Relaxed crystal structures

ZrBeSi (P63/mmc), relaxed in r2SCAN+rVV10:
{"group": "P6_3/mmc", "cell": {"a": 3.726, "c": 7.214}, "sites": [["Zr", "2a", 0, 0, 0], ["Be", "2c", "1/3", "2/3", 0.25], ["Si", "2d", "1/3", "2/3", 0.75]]}

YBeGe (P63/mmc), relaxed in r2SCAN+rVV10:
{"group": "P6_3/mmc", "cell": {"a": 3.902, "c": 8.115}, "sites": [["Y", "2a", 0, 0, 0], ["Be", "2c", "1/3", "2/3", 0.25], ["Ge", "2d", "1/3", "2/3", 0.75]]}

BaIrBe (P4/nmm), relaxed in r2SCAN+rVV10:
{"group": "P4/nmm", "origin": 2, "cell": {"a": 4.078, "c": 7.847}, "sites": [["Be", "2a", 0.75, 0.25, 0], ["Ir", "2c", 0.25, 0.25, 0.1361], ["Ba", "2c", 0.25, 0.25, 0.6819]]}

BaPtBe (Cmce), relaxed in r2SCAN+rVV10:
{"group": "Cmce", "cell": {"a": 10.101, "b": 7.508, "c": 7.499}, "sites": [["Ba", "8d", 0.1846, 0, 0], ["Pt", "8f", 0, 0.1799, 0.3213], ["Be", "8f", 0, 0.1098, 0.6104]]}

CaPtBe (P21/c), relaxed in r2SCAN+rVV10:
{"group": "P2_1/c", "cell": {"a": 5.605, "b": 5.695, "c": 7.351, "beta": 113.03}, "sites": [["Be", "4e", -0.0997, 0.1115, 0.8049], ["Pt", "4e", 0.2448, 0.8676, 0.9485], ["Ca", "4e", 0.3041, 0.372, 0.1245]]}

AcBeGe (P63/mmc), relaxed in r2SCAN+rVV10:
{"group": "P6_3/mmc", "cell": {"a": 4.11, "c": 9.299}, "sites": [["Ac", "2a", 0, 0, 0], ["Be", "2c", "1/3", "2/3", 0.25], ["Ge", "2d", "1/3", "2/3", 0.75]]}

HfBeBi (P4/nmm), relaxed in r2SCAN+rVV10:
{"group": "P4/nmm", "origin": 2, "cell": {"a": 3.142, "c": 12.892}, "sites": [["Be", "2a", 0.75, 0.25, 0], ["Hf", "2c", 0.25, 0.25, 0.1766], ["Bi", "2c", 0.25, 0.25, 0.6423]]}

HfBePb (Cmcm), relaxed in r2SCAN+rVV10:
{"group": "Cmcm", "cell": {"a": 3.891, "b": 15.596, "c": 3.66}, "sites": [["Hf", "4c", 0, 0.42, 0.25], ["Pb", "4c", 0, 0.1942, 0.25], ["Be", "4c", 0, 0.0329, 0.25]]}

ZrBeBi (Cmcm), relaxed in r2SCAN:
{"group": "Cmcm", "cell": {"a": 3.847, "b": 19.378, "c": 3.533}, "sites": [["Zr", "4c", 0, 0.4301, 0.25], ["Bi", "4c", 0, 0.1633, 0.25], ["Be", "4c", 0, 0.0298, 0.25]]}

AcBeGe (P-6m2), relaxed in r2SCAN:
{"group": "P-6m2", "cell": {"a": 4.119, "c": 4.655}, "sites": [["Ac", "1a", 0, 0, 0], ["Be", "1d", "1/3", "2/3", 0.5], ["Ge", "1f", "2/3", "1/3", 0.5]]}

AcBeGe (I41md), relaxed in r2SCAN:
{"group": "I4_1md", "cell": {"a": 4.371, "c": 14.411}, "sites": [["Ac", "4a", 0, 0, 0], ["Be", "4a", 0, 0, 0.4181], ["Ge", "4a", 0, 0, 0.5826]]}

SrPtBe (P63/mmc), relaxed in r2SCAN:
{"group": "P6_3/mmc", "cell": {"a": 3.966, "c": 9.24}, "sites": [["Sr", "2a", 0, 0, 0], ["Be", "2c", "1/3", "2/3", 0.25], ["Pt", "2d", "1/3", "2/3", 0.75]]}

SrPtBe (P213), relaxed in r2SCAN+rVV10:
{"group": "P2_13", "cell": {"a": 6.288}, "sites": [["Sr", "4a", 0.1361, 0.1361, 0.1361], ["Pt", "4a", 0.4116, 0.4116, 0.4116], ["Be", "4a", 0.8486, 0.8486, 0.8486]]}

CaPtBe (P63/mmc), relaxed in r2SCAN:
{"group": "P6_3/mmc", "cell": {"a": 3.897, "c": 8.554}, "sites": [["Ca", "2a", 0, 0, 0], ["Be", "2c", "1/3", "2/3", 0.25], ["Pt", "2d", "1/3", "2/3", 0.75]]}

CaPtBe (I41md), relaxed in r2SCAN+rVV10:
{"group": "I4_1md", "cell": {"a": 4.067, "c": 13.333}, "sites": [["Ca", "4a", 0, 0, 0], ["Be", "4a", 0, 0, 0.4164], ["Pt", "4a", 0, 0, 0.5848]]}
